Relaxed structures: P4/nmm BiOI(001) on P4/nmm LaOF(001)

5 cells of BiOI(001) on 5 of LaOF(001), with [1-20] along [120]; the film is strained by +1.6% and +1.6% in the plane and +1.1% along its normal. The learned potential PET-MAD placed the film on the substrate, for up to three pairs of terminations. DFT then relaxed up to 6 Å on each side of the interface, with the rest of the substrate held and the rest of the film rigid, and the same atoms of each slab alone.

The interface (20 Bi, 40 F, 20 I, 40 La and 60 O atoms), relaxed in r2SCAN+rVV10:
180
Lattice="4.0587 8.1174 0 -8.1174 4.0587 0 0 0 53.76" pbc="T T F"
F -8.092 4.056 6.803
F -4.033 4.056 6.803
F 0.025 4.056 6.803
F -4.033 8.115 6.803
F 0.025 8.115 6.803
La -0.001 2.022 8.159
La -4.06 6.081 8.159
La -0.001 6.081 8.159
La -4.06 10.14 8.159
La -0.001 10.14 8.159
O -2.03 2.029 9.313
O -6.089 6.087 9.313
O -2.03 6.087 9.313
O 2.029 6.087 9.313
O -2.03 10.146 9.313
O -0.001 0.001 9.554
O -4.059 4.059 9.554
O -0.001 4.06 9.554
O -4.059 8.118 9.554
O -0.001 8.118 9.554
La -6.094 4.058 10.693
La -2.035 4.058 10.693
La 2.024 4.058 10.693
La -2.035 8.117 10.693
La 2.024 8.117 10.693
F 0 0 12.353
F -2.029 2.029 12.353
F -4.059 4.059 12.353
F 0 4.059 12.353
F -6.088 6.088 12.353
F -2.029 6.088 12.353
F 2.029 6.088 12.353
F -4.059 8.117 12.353
F 0 8.117 12.353
F -2.029 10.147 12.353
La -4.059 2.029 13.997
La 0 2.029 13.997
La -4.059 6.088 13.997
La 0 6.088 13.997
La -4.059 10.147 13.997
O 0 0 15.252
O -2.029 2.029 15.252
O -4.059 4.059 15.252
O 0 4.059 15.252
O -6.088 6.088 15.252
O -2.029 6.088 15.252
O 2.029 6.088 15.252
O -4.059 8.117 15.252
O 0 8.117 15.252
O -2.029 10.147 15.252
La -6.088 4.059 16.506
La -2.029 4.059 16.506
La 2.029 4.059 16.506
La -2.029 8.117 16.506
La 2.029 8.117 16.506
F 0 0 18.151
F -2.029 2.029 18.151
F -4.059 4.059 18.151
F 0 4.059 18.151
F -6.088 6.088 18.151
F -2.029 6.088 18.151
F 2.029 6.088 18.151
F -4.059 8.117 18.151
F 0 8.117 18.151
F -2.029 10.147 18.151
La -4.059 2.029 19.794
La 0 2.029 19.794
La -4.059 6.088 19.794
La 0 6.088 19.794
La -4.059 10.147 19.794
O 0 0 21.049
O -2.029 2.029 21.049
O -4.059 4.059 21.049
O 0 4.059 21.049
O -6.088 6.088 21.049
O -2.029 6.088 21.049
O 2.029 6.088 21.049
O -4.059 8.117 21.049
O 0 8.117 21.049
O -2.029 10.147 21.049
La -6.088 4.059 22.304
La -2.029 4.059 22.304
La 2.029 4.059 22.304
La -2.029 8.117 22.304
La 2.029 8.117 22.304
F 0 0 23.948
F -2.029 2.029 23.948
F -4.059 4.059 23.948
F 0 4.059 23.948
F -6.088 6.088 23.948
F -2.029 6.088 23.948
F 2.029 6.088 23.948
F -4.059 8.117 23.948
F 0 8.117 23.948
F -2.029 10.147 23.948
La -4.062 6.096 25.517
La -0.023 2.049 25.59
La 0.015 6.077 25.573
La -0.025 10.119 25.639
La -4.012 10.173 25.683
O -6.058 6.119 26.717
O -2.061 6.099 26.709
O -2.028 2.013 26.772
O -4.073 4.031 26.777
O 2.026 6.112 26.757
O -0.015 4.077 26.904
O -4.054 8.123 26.923
O -8.084 4.098 26.962
O -0.015 8.082 26.962
O -2.017 10.137 27.042
La -2.108 4.08 28.105
La 2.016 4.101 28.09
La -5.995 4.287 28.097
La -2.041 7.929 28.087
La 2.049 8.129 28.128
F -4.016 5.58 28.997
F 1.028 2.18 29.219
F -0.981 6.005 29.212
F -2.723 1.98 29.416
F 2.823 6.106 29.371
I -1.795 9.989 31.454
I -0.217 0.995 31.705
I -2.57 4.309 31.739
I 0.65 6.762 31.727
I -5.04 7.535 31.655
Bi -4.654 10.396 33.443
Bi 0.23 3.898 33.477
Bi -5.449 4.707 33.489
Bi -2.195 7.138 33.48
Bi 1.068 9.563 33.452
O -3.001 11.595 34.648
O -1.377 2.668 34.667
O -4.242 3.079 34.653
O 1.849 5.109 34.664
O -0.99 5.519 34.665
O -3.826 5.921 34.658
O -6.655 6.317 34.657
O 2.264 7.949 34.669
O -0.584 8.367 34.656
O -3.414 8.762 34.655
Bi -0.169 1.056 35.849
Bi -2.604 4.302 35.849
Bi 0.643 6.738 35.849
Bi -5.039 7.549 35.849
Bi -1.792 9.985 35.849
I 0.231 3.883 37.681
I -5.451 4.695 37.681
I -2.204 7.13 37.681
I 1.043 9.565 37.681
I -4.639 10.377 37.681
I -0.168 1.048 40.963
I -2.603 4.295 40.963
I 0.644 6.73 40.963
I -5.038 7.542 40.963
I -1.792 9.977 40.963
Bi 0.227 3.893 42.793
Bi -5.455 4.705 42.793
Bi -2.209 7.14 42.793
Bi 1.039 9.575 42.793
Bi -4.644 10.387 42.793
O -1.392 2.672 43.987
O -4.232 3.076 43.987
O 1.855 5.107 43.987
O -0.986 5.511 43.987
O -3.827 5.919 43.987
O -6.668 6.323 43.987
O 2.261 7.946 43.987
O -0.58 8.354 43.987
O -3.421 8.758 43.987
O -3.015 11.601 43.987
Bi -0.174 1.053 45.178
Bi -2.609 4.3 45.178
Bi 0.638 6.735 45.178
Bi -5.045 7.547 45.178
Bi -1.798 9.982 45.178
I 0.235 3.886 47.011
I -5.447 4.698 47.011
I -2.2 7.133 47.011
I 1.047 9.569 47.011
I -4.635 10.38 47.011

The strained slab of P4/nmm BiOI(001) alone (20 Bi, 20 I and 20 O atoms), relaxed in r2SCAN+rVV10:
60
Lattice="4.0587 8.1174 0 -8.1174 4.0587 0 0 0 28.8" pbc="T T F"
I -0.177 1.038 6.71
I -2.611 4.283 6.712
I 0.635 6.72 6.71
I -5.045 7.531 6.711
I -1.798 9.967 6.711
Bi 0.229 3.901 8.545
Bi -5.454 4.712 8.545
Bi -2.208 7.146 8.545
Bi 1.041 9.581 8.545
Bi -4.642 10.394 8.544
O -1.395 2.671 9.734
O -4.237 3.075 9.735
O 1.852 5.107 9.734
O -0.991 5.511 9.736
O -3.833 5.918 9.734
O -6.673 6.322 9.736
O 2.257 7.947 9.734
O -0.586 8.353 9.734
O -3.426 8.758 9.736
O -3.02 11.6 9.734
Bi -0.177 1.057 10.928
Bi -2.613 4.304 10.928
Bi 0.634 6.739 10.928
Bi -5.048 7.551 10.928
Bi -1.801 9.986 10.928
I 0.223 3.884 12.76
I -5.459 4.696 12.76
I -2.212 7.131 12.76
I 1.035 9.566 12.76
I -4.648 10.378 12.76
I -0.176 1.05 16.042
I -2.612 4.296 16.042
I 0.635 6.732 16.042
I -5.047 7.543 16.042
I -1.8 9.979 16.042
Bi 0.218 3.894 17.872
Bi -5.464 4.706 17.872
Bi -2.217 7.141 17.872
Bi 1.03 9.577 17.872
Bi -4.652 10.388 17.872
O -1.401 2.673 19.066
O -4.241 3.077 19.066
O 1.846 5.109 19.066
O -0.994 5.513 19.066
O -3.836 5.92 19.066
O -6.676 6.324 19.066
O 2.253 7.948 19.066
O -0.589 8.356 19.066
O -3.429 8.76 19.066
O -3.024 11.603 19.066
Bi -0.183 1.054 20.257
Bi -2.618 4.301 20.257
Bi 0.629 6.737 20.257
Bi -5.053 7.548 20.257
Bi -1.806 9.984 20.257
I 0.226 3.888 22.09
I -5.456 4.699 22.09
I -2.209 7.135 22.09
I 1.038 9.57 22.09
I -4.644 10.382 22.09
